Relaxed structures from a DFT study of the reaction S (adatom) + Si (top layer) → S (top layer) + Si (adatom) (incorporation of an adatom) on clean Si(001)-2×1, strained by +1.5% in its plane

They can include metastable forms and reference structures, such as a clean host or a free molecule. Learned potentials proposed many of the starting structures, and made any amorphous part.

A slab (H32SSi112), relaxed in r2SCAN+rVV10 with the first 64 atoms held:
145
Lattice="15.6054 0 0 0 15.6054 0 0 0 22.5" pbc="T T F"
H 1.951 0.807 6
H 5.852 0.807 6
H 9.753 0.807 6
H 13.655 0.807 6
H 1.951 3.094 6
H 5.852 3.094 6
H 9.753 3.094 6
H 13.655 3.094 6
H 1.951 4.708 6
H 5.852 4.708 6
H 9.753 4.708 6
H 13.655 4.708 6
H 1.951 6.996 6
H 5.852 6.996 6
H 9.753 6.996 6
H 13.655 6.996 6
H 1.951 8.61 6
H 5.852 8.61 6
H 9.753 8.61 6
H 13.655 8.61 6
H 1.951 10.897 6
H 5.852 10.897 6
H 9.753 10.897 6
H 13.655 10.897 6
H 1.951 12.511 6
H 5.852 12.511 6
H 9.753 12.511 6
H 13.655 12.511 6
H 1.951 14.798 6
H 5.852 14.798 6
H 9.753 14.798 6
H 13.655 14.798 6
Si 1.951 1.951 6.955
Si 5.852 1.951 6.955
Si 9.753 1.951 6.955
Si 13.655 1.951 6.955
Si 1.951 5.852 6.955
Si 5.852 5.852 6.955
Si 9.753 5.852 6.955
Si 13.655 5.852 6.955
Si 1.951 9.753 6.955
Si 5.852 9.753 6.955
Si 9.753 9.753 6.955
Si 13.655 9.753 6.955
Si 1.951 13.655 6.955
Si 5.852 13.655 6.955
Si 9.753 13.655 6.955
Si 13.655 13.655 6.955
Si 0 1.951 8.3
Si 3.901 1.951 8.3
Si 7.803 1.951 8.3
Si 11.704 1.951 8.3
Si 0 5.852 8.3
Si 3.901 5.852 8.3
Si 7.803 5.852 8.3
Si 11.704 5.852 8.3
Si 0 9.753 8.3
Si 3.901 9.753 8.3
Si 7.803 9.753 8.3
Si 11.704 9.753 8.3
Si 0 13.655 8.3
Si 3.901 13.655 8.3
Si 7.803 13.655 8.3
Si 11.704 13.655 8.3
Si 3.965 0 9.638
Si 7.789 0 9.645
Si 11.768 0 9.64
Si 15.59 0 9.646
Si 3.917 3.9 9.642
Si 7.744 3.9 9.641
Si 11.72 3.898 9.641
Si 15.547 3.898 9.634
Si 3.965 7.803 9.641
Si 7.787 7.803 9.648
Si 11.748 7.803 9.649
Si 15.588 7.803 9.646
Si 3.918 11.706 9.642
Si 7.744 11.705 9.641
Si 11.72 11.707 9.641
Si 15.547 11.707 9.634
Si 1.986 0 10.88
Si 9.79 0 10.883
Si 1.918 3.9 10.877
Si 9.727 3.897 10.883
Si 1.984 7.803 10.879
Si 9.771 7.803 10.911
Si 1.918 11.706 10.877
Si 9.727 11.708 10.883
Si 5.879 0 11.088
Si 13.681 0 11.092
Si 5.824 3.898 11.084
Si 13.633 3.89 11.076
Si 5.878 7.803 11.094
Si 13.672 7.803 11.085
Si 5.824 11.707 11.084
Si 13.633 11.716 11.076
Si 9.751 1.948 12.193
Si 1.949 1.951 12.187
Si 9.721 5.836 12.201
Si 1.951 5.85 12.184
Si 1.951 9.755 12.185
Si 9.721 9.77 12.202
Si 1.95 13.655 12.186
Si 9.752 13.657 12.192
Si 5.848 1.949 12.484
Si 13.653 1.95 12.492
Si 5.85 5.841 12.484
Si 13.677 5.837 12.465
Si 5.85 9.764 12.484
Si 13.676 9.769 12.465
Si 5.849 13.657 12.484
Si 13.653 13.655 12.492
Si 3.783 1.849 13.715
Si 11.586 1.827 13.727
Si 7.912 2.043 13.718
Si 0.117 2.053 13.717
Si 0.123 5.742 13.714
Si 7.909 5.737 13.716
Si 11.61 5.827 13.68
Si 3.784 5.952 13.71
Si 3.784 9.654 13.71
Si 11.61 9.779 13.682
Si 0.123 9.862 13.714
Si 7.909 9.868 13.717
Si 0.118 13.552 13.716
Si 7.913 13.562 13.717
Si 3.782 13.758 13.715
Si 11.585 13.778 13.727
Si 0.998 0 14.442
Si 8.802 0 14.443
Si 2.901 3.902 14.442
Si 0.995 7.802 14.434
Si 2.901 11.705 14.441
Si 10.651 3.839 14.452
Si 10.649 11.766 14.452
Si 8.514 7.803 14.695
Si 10.818 7.803 14.685
Si 3.226 0.001 15.129
Si 0.672 3.899 15.136
Si 8.436 3.889 15.136
Si 3.223 7.803 15.12
Si 0.673 11.706 15.135
Si 8.434 11.717 15.138
Si 11.031 0 15.157
S 9.708 7.802 16.53

A slab (H32SSi112), relaxed in r2SCAN+rVV10 with the first 64 atoms held:
145
Lattice="15.6054 0 0 0 15.6054 0 0 0 22.5" pbc="T T F"
H 1.951 0.807 6
H 5.852 0.807 6
H 9.753 0.807 6
H 13.655 0.807 6
H 1.951 3.094 6
H 5.852 3.094 6
H 9.753 3.094 6
H 13.655 3.094 6
H 1.951 4.708 6
H 5.852 4.708 6
H 9.753 4.708 6
H 13.655 4.708 6
H 1.951 6.996 6
H 5.852 6.996 6
H 9.753 6.996 6
H 13.655 6.996 6
H 1.951 8.61 6
H 5.852 8.61 6
H 9.753 8.61 6
H 13.655 8.61 6
H 1.951 10.897 6
H 5.852 10.897 6
H 9.753 10.897 6
H 13.655 10.897 6
H 1.951 12.511 6
H 5.852 12.511 6
H 9.753 12.511 6
H 13.655 12.511 6
H 1.951 14.798 6
H 5.852 14.798 6
H 9.753 14.798 6
H 13.655 14.798 6
Si 1.951 1.951 6.955
Si 5.852 1.951 6.955
Si 9.753 1.951 6.955
Si 13.655 1.951 6.955
Si 1.951 5.852 6.955
Si 5.852 5.852 6.955
Si 9.753 5.852 6.955
Si 13.655 5.852 6.955
Si 1.951 9.753 6.955
Si 5.852 9.753 6.955
Si 9.753 9.753 6.955
Si 13.655 9.753 6.955
Si 1.951 13.655 6.955
Si 5.852 13.655 6.955
Si 9.753 13.655 6.955
Si 13.655 13.655 6.955
Si 0 1.951 8.3
Si 3.901 1.951 8.3
Si 7.803 1.951 8.3
Si 11.704 1.951 8.3
Si 0 5.852 8.3
Si 3.901 5.852 8.3
Si 7.803 5.852 8.3
Si 11.704 5.852 8.3
Si 0 9.753 8.3
Si 3.901 9.753 8.3
Si 7.803 9.753 8.3
Si 11.704 9.753 8.3
Si 0 13.655 8.3
Si 3.901 13.655 8.3
Si 7.803 13.655 8.3
Si 11.704 13.655 8.3
Si 7.786 0.001 9.642
Si 11.76 -0.001 9.647
Si 7.753 3.903 9.644
Si 3.954 7.804 9.636
Si 7.787 7.8 9.626
Si 11.762 7.792 9.604
Si 15.602 7.807 9.649
Si 3.925 11.704 9.646
Si 7.753 11.703 9.636
Si 11.703 11.716 9.624
Si 15.55 11.703 9.634
Si 3.909 3.909 9.663
Si 11.735 3.905 9.656
Si 15.552 3.905 9.653
Si 3.945 15.596 9.658
Si 15.583 15.598 9.652
Si 9.792 7.798 10.838
Si 9.776 0.003 10.891
Si 1.913 3.931 10.926
Si 9.735 3.903 10.892
Si 1.992 7.799 10.912
Si 1.926 11.69 10.885
Si 9.727 11.704 10.891
Si 1.96 15.584 10.922
Si 13.658 7.773 11.035
Si 13.606 11.73 11.038
Si 5.88 0.004 11.088
Si 13.678 0.003 11.101
Si 5.839 3.905 11.092
Si 13.645 3.926 11.119
Si 5.879 7.79 11.055
Si 5.848 11.697 11.082
Si 9.791 9.727 12.147
Si 1.937 1.951 12.203
Si 9.749 1.953 12.202
Si 9.782 5.875 12.156
Si 2.013 9.765 12.208
Si 1.919 13.605 12.234
Si 9.746 13.656 12.195
Si 1.927 5.878 12.266
Si 13.561 9.748 12.331
Si 5.903 9.723 12.45
Si 5.85 1.953 12.49
Si 13.649 1.958 12.5
Si 5.854 5.869 12.48
Si 13.672 5.893 12.528
Si 5.875 13.65 12.475
Si 13.628 13.644 12.492
Si 0.008 9.735 13.464
Si 7.975 5.841 13.617
Si 7.998 9.761 13.616
Si 3.775 1.859 13.705
Si 11.579 1.859 13.728
Si 0.109 2.061 13.729
Si 7.911 2.079 13.725
Si 3.807 5.968 13.731
Si 11.572 5.99 13.71
Si 3.886 9.597 13.715
Si 11.587 9.629 13.696
Si 7.922 13.525 13.727
Si 3.813 13.729 13.703
Si 11.569 13.756 13.725
Si 0.131 5.925 13.817
Si 0.059 13.521 13.78
Si 2.924 3.928 14.436
Si 10.712 3.933 14.403
Si 3.084 11.636 14.42
Si 10.717 11.678 14.391
Si 8.785 0.002 14.463
Si 0.973 15.59 14.465
S 8.458 7.804 14.751
Si 0.932 7.961 14.885
Si 0.766 11.516 14.912
Si 8.493 3.993 15.047
Si 11.011 0.004 15.121
Si 0.707 3.949 15.063
Si 8.498 11.608 15.052
Si 3.207 15.589 15.071
Si 3.317 7.81 15.171
Si 10.866 7.816 15.177
Si 15.187 9.663 15.832

A slab (H32SSi112), relaxed in r2SCAN+rVV10 with the first 64 atoms held:
145
Lattice="15.6054 0 0 0 15.6054 0 0 0 22.5" pbc="T T F"
H 1.951 0.807 6
H 5.852 0.807 6
H 9.753 0.807 6
H 13.655 0.807 6
H 1.951 3.094 6
H 5.852 3.094 6
H 9.753 3.094 6
H 13.655 3.094 6
H 1.951 4.708 6
H 5.852 4.708 6
H 9.753 4.708 6
H 13.655 4.708 6
H 1.951 6.996 6
H 5.852 6.996 6
H 9.753 6.996 6
H 13.655 6.996 6
H 1.951 8.61 6
H 5.852 8.61 6
H 9.753 8.61 6
H 13.655 8.61 6
H 1.951 10.897 6
H 5.852 10.897 6
H 9.753 10.897 6
H 13.655 10.897 6
H 1.951 12.511 6
H 5.852 12.511 6
H 9.753 12.511 6
H 13.655 12.511 6
H 1.951 14.798 6
H 5.852 14.798 6
H 9.753 14.798 6
H 13.655 14.798 6
Si 1.951 1.951 6.955
Si 5.852 1.951 6.955
Si 9.753 1.951 6.955
Si 13.655 1.951 6.955
Si 1.951 5.852 6.955
Si 5.852 5.852 6.955
Si 9.753 5.852 6.955
Si 13.655 5.852 6.955
Si 1.951 9.753 6.955
Si 5.852 9.753 6.955
Si 9.753 9.753 6.955
Si 13.655 9.753 6.955
Si 1.951 13.655 6.955
Si 5.852 13.655 6.955
Si 9.753 13.655 6.955
Si 13.655 13.655 6.955
Si 0 1.951 8.3
Si 3.901 1.951 8.3
Si 7.803 1.951 8.3
Si 11.704 1.951 8.3
Si 0 5.852 8.3
Si 3.901 5.852 8.3
Si 7.803 5.852 8.3
Si 11.704 5.852 8.3
Si 0 9.753 8.3
Si 3.901 9.753 8.3
Si 7.803 9.753 8.3
Si 11.704 9.753 8.3
Si 0 13.655 8.3
Si 3.901 13.655 8.3
Si 7.803 13.655 8.3
Si 11.704 13.655 8.3
Si 11.755 -0.002 9.642
Si 7.763 3.893 9.625
Si 11.716 3.897 9.638
Si 15.542 3.902 9.644
Si 3.947 7.802 9.625
Si 7.8 7.813 9.612
Si 11.773 7.805 9.616
Si 15.586 7.806 9.64
Si 7.747 11.7 9.647
Si 11.721 11.706 9.642
Si 3.952 0.004 9.654
Si 7.772 0.005 9.657
Si 15.598 0.005 9.66
Si 3.911 3.908 9.653
Si 3.923 11.694 9.656
Si 15.56 11.695 9.657
Si 9.793 7.804 10.84
Si 1.986 0.026 10.926
Si 9.772 0.002 10.891
Si 1.908 3.891 10.907
Si 9.729 3.896 10.889
Si 1.973 7.788 10.884
Si 1.938 11.678 10.925
Si 9.73 11.707 10.892
Si 5.886 7.83 11.016
Si 5.86 0.022 11.118
Si 13.671 -0.001 11.087
Si 5.858 3.877 11.051
Si 13.612 3.891 11.079
Si 13.669 7.803 11.069
Si 5.833 11.702 11.106
Si 13.626 11.706 11.088
Si 9.761 5.873 12.145
Si 9.775 9.732 12.149
Si 9.738 1.951 12.205
Si 1.879 5.857 12.196
Si 1.976 9.699 12.241
Si 1.956 13.651 12.204
Si 9.745 13.657 12.201
Si 1.968 1.974 12.263
Si 5.922 5.877 12.338
Si 13.583 5.856 12.447
Si 13.635 1.943 12.486
Si 5.816 1.986 12.534
Si 5.865 9.719 12.486
Si 13.616 9.746 12.469
Si 5.847 13.658 12.5
Si 13.646 13.654 12.492
Si 3.872 5.849 13.469
Si 7.957 5.832 13.608
Si 7.979 9.768 13.622
Si 11.572 1.856 13.726
Si 0.082 2.057 13.722
Si 7.898 2.089 13.727
Si 0.007 5.706 13.691
Si 11.539 5.974 13.701
Si 11.555 9.627 13.713
Si 0.071 9.833 13.711
Si 7.91 13.533 13.725
Si 0.117 13.563 13.707
Si 3.783 13.768 13.73
Si 11.577 13.754 13.727
Si 3.754 2.023 13.821
Si 3.835 9.616 13.789
Si 0.976 0.025 14.438
Si 10.683 3.921 14.401
Si 0.812 7.741 14.416
Si 10.701 11.685 14.403
Si 8.773 0.01 14.465
Si 2.924 11.691 14.465
S 8.43 7.799 14.742
Si 2.952 4.064 14.879
Si 3.121 7.619 14.926
Si 3.191 0.047 15.074
Si 11 0.003 15.114
Si 0.567 3.911 15.146
Si 8.462 3.998 15.058
Si 8.482 11.618 15.055
Si 0.689 11.69 15.073
Si 10.828 7.797 15.175
Si 4.307 5.758 15.838

A slab (H32SSi112), relaxed in r2SCAN+rVV10 with the first 64 atoms held:
145
Lattice="15.6054 0 0 0 15.6054 0 0 0 22.5" pbc="T T F"
H 1.951 0.807 6
H 5.852 0.807 6
H 9.753 0.807 6
H 13.655 0.807 6
H 1.951 3.094 6
H 5.852 3.094 6
H 9.753 3.094 6
H 13.655 3.094 6
H 1.951 4.708 6
H 5.852 4.708 6
H 9.753 4.708 6
H 13.655 4.708 6
H 1.951 6.996 6
H 5.852 6.996 6
H 9.753 6.996 6
H 13.655 6.996 6
H 1.951 8.61 6
H 5.852 8.61 6
H 9.753 8.61 6
H 13.655 8.61 6
H 1.951 10.897 6
H 5.852 10.897 6
H 9.753 10.897 6
H 13.655 10.897 6
H 1.951 12.511 6
H 5.852 12.511 6
H 9.753 12.511 6
H 13.655 12.511 6
H 1.951 14.798 6
H 5.852 14.798 6
H 9.753 14.798 6
H 13.655 14.798 6
Si 1.951 1.951 6.955
Si 5.852 1.951 6.955
Si 9.753 1.951 6.955
Si 13.655 1.951 6.955
Si 1.951 5.852 6.955
Si 5.852 5.852 6.955
Si 9.753 5.852 6.955
Si 13.655 5.852 6.955
Si 1.951 9.753 6.955
Si 5.852 9.753 6.955
Si 9.753 9.753 6.955
Si 13.655 9.753 6.955
Si 1.951 13.655 6.955
Si 5.852 13.655 6.955
Si 9.753 13.655 6.955
Si 13.655 13.655 6.955
Si 0 1.951 8.3
Si 3.901 1.951 8.3
Si 7.803 1.951 8.3
Si 11.704 1.951 8.3
Si 0 5.852 8.3
Si 3.901 5.852 8.3
Si 7.803 5.852 8.3
Si 11.704 5.852 8.3
Si 0 9.753 8.3
Si 3.901 9.753 8.3
Si 7.803 9.753 8.3
Si 11.704 9.753 8.3
Si 0 13.655 8.3
Si 3.901 13.655 8.3
Si 7.803 13.655 8.3
Si 11.704 13.655 8.3
Si 3.92 0 9.648
Si 3.959 3.905 9.641
Si 3.914 7.802 9.635
Si 7.75 7.803 9.631
Si 11.738 7.801 9.619
Si 15.569 7.79 9.616
Si 3.959 11.703 9.633
Si 7.78 11.706 9.639
Si 11.748 11.704 9.64
Si 15.601 11.713 9.63
Si 15.53 15.602 9.649
Si 7.792 3.908 9.651
Si 11.755 3.905 9.652
Si 15.572 3.907 9.659
Si 7.766 15.597 9.666
Si 11.707 15.601 9.659
Si 9.747 7.815 10.847
Si 1.913 0.001 10.879
Si 1.976 3.903 10.881
Si 9.78 3.907 10.915
Si 1.923 7.802 10.88
Si 1.984 11.708 10.88
Si 9.762 11.718 10.891
Si 13.661 7.773 11.03
Si 13.69 11.728 11.046
Si 9.739 15.572 10.955
Si 5.88 3.906 11.091
Si 13.655 3.914 11.124
Si 5.823 7.812 11.065
Si 5.868 11.709 11.078
Si 5.831 15.6 11.096
Si 13.608 15.592 11.112
Si 9.726 9.752 12.138
Si 9.758 1.949 12.22
Si 1.942 1.952 12.187
Si 1.943 5.853 12.188
Si 9.796 5.895 12.165
Si 1.948 9.755 12.185
Si 1.939 13.658 12.189
Si 13.732 9.739 12.333
Si 9.733 13.609 12.282
Si 13.641 1.947 12.508
Si 5.84 1.957 12.487
Si 5.82 5.88 12.472
Si 13.627 5.891 12.525
Si 5.827 9.747 12.464
Si 5.845 13.645 12.492
Si 13.626 13.625 12.52
Si 11.672 9.711 13.463
Si 7.941 5.952 13.608
Si 7.927 9.869 13.607
Si 0.112 1.848 13.72
Si 7.905 1.882 13.712
Si 11.575 2.026 13.746
Si 3.773 2.055 13.716
Si 3.769 5.755 13.726
Si 0.11 5.966 13.722
Si 0.102 9.649 13.699
Si 3.777 9.86 13.715
Si 3.774 13.544 13.711
Si 7.884 13.545 13.743
Si 0.104 13.755 13.715
Si 11.526 5.889 13.783
Si 11.574 13.477 13.822
Si 0.986 3.906 14.444
Si 2.889 7.812 14.44
Si 0.981 11.7 14.433
Si 2.899 15.599 14.437
Si 8.808 3.93 14.479
Si 10.705 15.563 14.475
S 8.454 7.84 14.773
Si 10.806 7.945 14.835
Si 10.669 11.481 14.872
Si 8.484 15.541 14.926
Si 3.217 3.901 15.135
Si 11.016 3.941 15.058
Si 0.66 7.815 15.133
Si 8.315 11.632 15.109
Si 3.21 11.702 15.132
Si 0.671 15.602 15.13
Si 11.913 9.74 15.854

A slab (H32SSi112), relaxed in r2SCAN+rVV10 with the first 64 atoms held:
145
Lattice="15.6054 0 0 0 15.6054 0 0 0 22.5" pbc="T T F"
H 1.951 0.807 6
H 5.852 0.807 6
H 9.753 0.807 6
H 13.655 0.807 6
H 1.951 3.094 6
H 5.852 3.094 6
H 9.753 3.094 6
H 13.655 3.094 6
H 1.951 4.708 6
H 5.852 4.708 6
H 9.753 4.708 6
H 13.655 4.708 6
H 1.951 6.996 6
H 5.852 6.996 6
H 9.753 6.996 6
H 13.655 6.996 6
H 1.951 8.61 6
H 5.852 8.61 6
H 9.753 8.61 6
H 13.655 8.61 6
H 1.951 10.897 6
H 5.852 10.897 6
H 9.753 10.897 6
H 13.655 10.897 6
H 1.951 12.511 6
H 5.852 12.511 6
H 9.753 12.511 6
H 13.655 12.511 6
H 1.951 14.798 6
H 5.852 14.798 6
H 9.753 14.798 6
H 13.655 14.798 6
Si 1.951 1.951 6.955
Si 5.852 1.951 6.955
Si 9.753 1.951 6.955
Si 13.655 1.951 6.955
Si 1.951 5.852 6.955
Si 5.852 5.852 6.955
Si 9.753 5.852 6.955
Si 13.655 5.852 6.955
Si 1.951 9.753 6.955
Si 5.852 9.753 6.955
Si 9.753 9.753 6.955
Si 13.655 9.753 6.955
Si 1.951 13.655 6.955
Si 5.852 13.655 6.955
Si 9.753 13.655 6.955
Si 13.655 13.655 6.955
Si 0 1.951 8.3
Si 3.901 1.951 8.3
Si 7.803 1.951 8.3
Si 11.704 1.951 8.3
Si 0 5.852 8.3
Si 3.901 5.852 8.3
Si 7.803 5.852 8.3
Si 11.704 5.852 8.3
Si 0 9.753 8.3
Si 3.901 9.753 8.3
Si 7.803 9.753 8.3
Si 11.704 9.753 8.3
Si 0 13.655 8.3
Si 3.901 13.655 8.3
Si 7.803 13.655 8.3
Si 11.704 13.655 8.3
Si 3.919 0 9.649
Si 15.53 0.003 9.649
Si 3.959 3.902 9.634
Si 7.78 3.9 9.639
Si 11.748 3.901 9.64
Si 15.601 3.892 9.629
Si 3.915 7.803 9.635
Si 7.75 7.802 9.632
Si 11.738 7.805 9.618
Si 15.569 7.815 9.615
Si 3.959 11.7 9.641
Si 7.766 0.008 9.666
Si 11.707 0.004 9.659
Si 7.792 11.698 9.651
Si 11.754 11.7 9.652
Si 15.572 11.698 9.658
Si 9.747 7.79 10.848
Si 1.913 -0.001 10.879
Si 1.983 3.897 10.879
Si 9.762 3.888 10.892
Si 1.924 7.803 10.88
Si 1.976 11.703 10.881
Si 9.78 11.698 10.915
Si 9.739 0.034 10.955
Si 13.69 3.878 11.045
Si 13.661 7.833 11.029
Si 5.831 0.005 11.097
Si 13.608 0.014 11.112
Si 5.867 3.897 11.078
Si 5.823 7.793 11.066
Si 5.881 11.699 11.091
Si 13.655 11.692 11.124
Si 9.726 5.854 12.139
Si 1.939 1.948 12.189
Si 1.947 5.85 12.185
Si 9.797 9.71 12.165
Si 1.943 9.752 12.187
Si 1.942 13.653 12.188
Si 9.757 13.656 12.22
Si 9.734 1.997 12.282
Si 13.732 5.867 12.331
Si 5.844 1.96 12.492
Si 13.627 1.981 12.519
Si 5.827 5.859 12.465
Si 5.82 9.725 12.473
Si 13.627 9.715 12.524
Si 5.839 13.648 12.487
Si 13.64 13.658 12.508
Si 11.673 5.895 13.463
Si 7.928 5.738 13.608
Si 7.942 9.653 13.609
Si 0.104 1.849 13.716
Si 3.774 2.061 13.712
Si 7.884 2.061 13.742
Si 3.776 5.745 13.714
Si 0.102 5.955 13.697
Si 0.11 9.639 13.721
Si 3.768 9.852 13.726
Si 3.773 13.552 13.716
Si 11.575 13.578 13.746
Si 7.905 13.721 13.711
Si 0.111 13.757 13.721
Si 11.575 2.129 13.822
Si 11.526 9.717 13.783
Si 2.899 0.007 14.438
Si 0.98 3.903 14.433
Si 2.887 7.794 14.438
Si 0.986 11.7 14.444
Si 10.71 0.042 14.476
Si 8.81 11.674 14.479
Si 10.809 7.662 14.838
S 8.456 7.766 14.774
Si 8.488 0.064 14.918
Si 10.671 4.125 14.871
Si 0.671 0.003 15.132
Si 3.209 3.904 15.131
Si 8.317 3.974 15.107
Si 0.658 7.789 15.129
Si 3.215 11.706 15.135
Si 11.018 11.665 15.061
Si 11.915 5.866 15.855

A slab (H32SSi112), relaxed in r2SCAN+rVV10 with the first 64 atoms held:
145
Lattice="15.6054 0 0 0 15.6054 0 0 0 22.5" pbc="T T F"
H 1.951 0.807 6
H 5.852 0.807 6
H 9.753 0.807 6
H 13.655 0.807 6
H 1.951 3.094 6
H 5.852 3.094 6
H 9.753 3.094 6
H 13.655 3.094 6
H 1.951 4.708 6
H 5.852 4.708 6
H 9.753 4.708 6
H 13.655 4.708 6
H 1.951 6.996 6
H 5.852 6.996 6
H 9.753 6.996 6
H 13.655 6.996 6
H 1.951 8.61 6
H 5.852 8.61 6
H 9.753 8.61 6
H 13.655 8.61 6
H 1.951 10.897 6
H 5.852 10.897 6
H 9.753 10.897 6
H 13.655 10.897 6
H 1.951 12.511 6
H 5.852 12.511 6
H 9.753 12.511 6
H 13.655 12.511 6
H 1.951 14.798 6
H 5.852 14.798 6
H 9.753 14.798 6
H 13.655 14.798 6
Si 1.951 1.951 6.955
Si 5.852 1.951 6.955
Si 9.753 1.951 6.955
Si 13.655 1.951 6.955
Si 1.951 5.852 6.955
Si 5.852 5.852 6.955
Si 9.753 5.852 6.955
Si 13.655 5.852 6.955
Si 1.951 9.753 6.955
Si 5.852 9.753 6.955
Si 9.753 9.753 6.955
Si 13.655 9.753 6.955
Si 1.951 13.655 6.955
Si 5.852 13.655 6.955
Si 9.753 13.655 6.955
Si 13.655 13.655 6.955
Si 0 1.951 8.3
Si 3.901 1.951 8.3
Si 7.803 1.951 8.3
Si 11.704 1.951 8.3
Si 0 5.852 8.3
Si 3.901 5.852 8.3
Si 7.803 5.852 8.3
Si 11.704 5.852 8.3
Si 0 9.753 8.3
Si 3.901 9.753 8.3
Si 7.803 9.753 8.3
Si 11.704 9.753 8.3
Si 0 13.655 8.3
Si 3.901 13.655 8.3
Si 7.803 13.655 8.3
Si 11.704 13.655 8.3
Si 7.745 0.001 9.645
Si 11.71 0.003 9.646
Si 15.54 0 9.642
Si -0.001 3.895 9.631
Si 3.975 3.894 9.631
Si 11.74 3.904 9.642
Si 3.922 7.803 9.631
Si 7.75 7.802 9.64
Si 11.743 7.803 9.629
Si 15.577 7.802 9.633
Si 11.714 11.711 9.628
Si 15.598 11.711 9.627
Si 3.917 -0.001 9.653
Si 7.809 3.914 9.666
Si 3.923 11.696 9.662
Si 7.776 11.697 9.659
Si 9.721 0.011 10.901
Si 1.999 3.844 10.869
Si 1.946 7.763 10.891
Si 9.75 7.804 10.86
Si 1.942 11.654 10.944
Si 9.758 11.677 10.938
Si 1.912 15.577 10.888
Si 13.678 3.87 11.028
Si 9.793 3.964 10.962
Si 13.658 11.792 10.984
Si 5.833 -0.001 11.099
Si 13.617 0.015 11.086
Si 5.887 3.896 11.086
Si 5.821 7.806 11.071
Si 13.662 7.82 11.059
Si 5.853 11.708 11.092
Si 2.023 5.798 12.141
Si 1.959 1.912 12.205
Si 9.757 1.973 12.208
Si 9.764 9.686 12.231
Si 1.937 13.631 12.208
Si 9.741 13.657 12.206
Si 9.83 5.957 12.285
Si 1.911 9.65 12.259
Si 13.613 9.869 12.325
Si 13.671 5.814 12.398
Si 5.87 1.952 12.495
Si 13.656 1.963 12.486
Si 5.837 5.86 12.457
Si 5.787 9.749 12.475
Si 5.847 13.653 12.498
Si 13.639 13.674 12.475
Si 0.138 5.705 13.548
Si 0.108 1.801 13.727
Si 7.938 1.904 13.734
Si 3.806 2.033 13.725
Si 11.593 2.06 13.722
Si 3.788 5.778 13.702
Si 7.897 6.032 13.668
Si 7.864 9.606 13.659
Si 15.57 9.839 13.657
Si 11.629 9.865 13.667
Si 3.776 13.562 13.722
Si 11.578 13.564 13.718
Si 7.917 13.73 13.732
Si 0.085 13.816 13.725
Si 11.701 5.818 13.779
Si 3.733 9.807 13.758
Si 2.892 0.005 14.433
Si 10.707 0.01 14.444
Si 1.088 3.778 14.392
Si 8.816 11.652 14.447
Si 1.011 11.812 14.376
Si 8.828 3.987 14.464
Si 12.585 7.903 14.509
Si 3.103 7.768 14.738
Si 0.757 7.578 14.773
S 7.982 7.823 14.939
Si 8.486 0.013 15.113
Si 3.292 3.896 15.127
Si 11.054 3.933 15.11
Si 3.209 11.712 15.126
Si 11.043 11.689 15.099
Si 0.662 0.003 15.172
Si 14.557 8.717 15.599
